Relaxed structures: Fm-3m Pd(100) on F-43m ZnTe(100)

5 cells of Pd(100) on 2 of ZnTe(100), with [031] along [001]; the film is strained by −1.2% and −1.2% in the plane and +2.0% along its normal. The learned potential PET-MAD placed the film on the substrate, for up to three pairs of terminations. DFT then relaxed up to 6 Å on each side of the interface, with the rest of the substrate held and the rest of the film rigid, and the same atoms of each slab alone.

The interface (Pd30Te12Zn12), relaxed in r2SCAN+rVV10:
54
Lattice="4.303 4.303 0 -4.303 4.303 0 0 0 43.2" pbc="T T F"
Te 0.006 6.438 7.074
Zn -1.569 6.461 9.001
Zn 1.576 6.464 9.006
Te -2.152 4.312 10.397
Te 2.153 4.307 10.395
Zn 0 0.021 11.936
Zn 0.001 4.281 11.933
Te 0 2.151 13.447
Te 0 6.455 13.447
Zn -2.151 2.151 14.968
Zn 2.151 2.151 14.968
Te -2.151 4.303 16.49
Te 2.151 4.303 16.49
Zn 0 0 18.011
Zn 0 4.303 18.011
Te 0 2.151 19.532
Te 0 6.455 19.532
Zn -2.131 2.213 21.042
Zn -2.189 6.387 21.041
Te 2.247 4.294 22.513
Te -2.056 4.305 22.616
Zn 0.093 7.982 24.081
Zn 0.679 5.1 24.492
Te -0.146 2.291 24.667
Pd -0.172 6.691 26.19
Pd 1.633 3.249 26.257
Pd -1.023 4.149 26.255
Pd -3.569 4.88 26.314
Pd 2.366 5.821 26.313
Pd -0.147 2.377 28.294
Pd -2.742 3.247 28.296
Pd 3.277 4.068 28.278
Pd 0.715 4.97 28.279
Pd -1.856 5.806 28.269
Pd 1.573 3.229 30.277
Pd -1.01 4.096 30.279
Pd -3.596 4.953 30.277
Pd 2.431 5.811 30.277
Pd -0.151 6.674 30.275
Pd -0.151 2.37 32.255
Pd -2.733 3.23 32.255
Pd 3.292 4.091 32.255
Pd 0.71 4.951 32.255
Pd -1.872 5.812 32.255
Pd 1.566 3.225 34.228
Pd -1.016 4.085 34.228
Pd -3.597 4.946 34.228
Pd 2.427 5.806 34.228
Pd -0.155 6.667 34.228
Pd -0.155 2.364 36.191
Pd -2.737 3.225 36.191
Pd 3.287 4.085 36.191
Pd 0.706 4.946 36.191
Pd -1.876 5.806 36.191

The strained slab of Fm-3m Pd(100) alone (Pd30), relaxed in r2SCAN+rVV10:
30
Lattice="4.303 4.303 0 -4.303 4.303 0 0 0 23.04" pbc="T T F"
Pd 1.559 3.225 6.603
Pd -1.023 4.085 6.602
Pd -3.603 4.949 6.603
Pd 2.422 5.804 6.602
Pd -0.162 6.669 6.603
Pd -0.166 2.365 8.562
Pd -2.745 3.228 8.562
Pd 3.279 4.087 8.563
Pd 0.697 4.947 8.561
Pd -1.885 5.809 8.562
Pd 1.556 3.226 10.534
Pd -1.026 4.087 10.534
Pd -3.607 4.947 10.535
Pd 2.417 5.808 10.535
Pd -0.164 6.669 10.534
Pd -0.165 2.365 12.502
Pd -2.747 3.225 12.502
Pd 3.277 4.086 12.502
Pd 0.695 4.946 12.502
Pd -1.887 5.807 12.502
Pd 1.552 3.219 14.475
Pd -1.03 4.08 14.475
Pd -3.612 4.941 14.475
Pd 2.412 5.801 14.475
Pd -0.17 6.662 14.475
Pd -0.169 2.359 16.438
Pd -2.751 3.22 16.438
Pd 3.273 4.08 16.438
Pd 0.691 4.941 16.438
Pd -1.891 5.801 16.438

The interface (Pd30Te12Zn12), relaxed in r2SCAN+rVV10:
54
Lattice="4.303 4.303 0 -4.303 4.303 0 0 0 40.96" pbc="T T F"
Zn -0.003 0.005 6.788
Te 0.002 2.439 6.836
Te 0.004 6.177 6.832
Zn -2.15 2.154 8.427
Zn -2.147 6.455 8.425
Te -2.165 4.304 9.963
Te 2.165 4.303 9.962
Zn 0 0 11.487
Zn 0 4.303 11.487
Te 0 2.151 13.009
Te 0 6.455 13.009
Zn -2.151 2.151 14.53
Zn 2.151 2.151 14.53
Te -2.151 4.303 16.051
Te 2.151 4.303 16.051
Zn 0 0 17.573
Zn 0 4.303 17.573
Te -0.044 2.172 19.083
Te 0.027 6.436 19.086
Zn -2.155 6.419 20.534
Zn -2.177 2.244 20.707
Te 2.452 4.278 21.999
Te -2.573 4.412 22.274
Zn -0.041 3.578 22.693
Pd -0.151 7.925 24.149
Pd 0.732 1.867 24.316
Pd -1.857 2.709 24.297
Pd -1.003 5.372 24.264
Pd 1.553 4.487 24.399
Pd -1.007 1.038 26.322
Pd 2.465 2.749 26.307
Pd -0.145 3.601 26.325
Pd -2.744 4.451 26.299
Pd 0.684 6.199 26.299
Pd 0.722 1.889 28.293
Pd -1.878 2.746 28.297
Pd 1.573 4.474 28.291
Pd -1.009 5.322 28.293
Pd -0.151 7.915 28.299
Pd -1.01 1.026 30.268
Pd 2.432 2.747 30.268
Pd -0.149 3.608 30.268
Pd -2.731 4.468 30.268
Pd 0.711 6.189 30.268
Pd 0.707 1.881 32.242
Pd -1.875 2.741 32.242
Pd 1.568 4.463 32.242
Pd -1.014 5.323 32.242
Pd -0.154 7.905 32.242
Pd -1.014 1.021 34.204
Pd 2.428 2.742 34.204
Pd -0.153 3.602 34.204
Pd -2.735 4.463 34.204
Pd 0.707 6.184 34.204
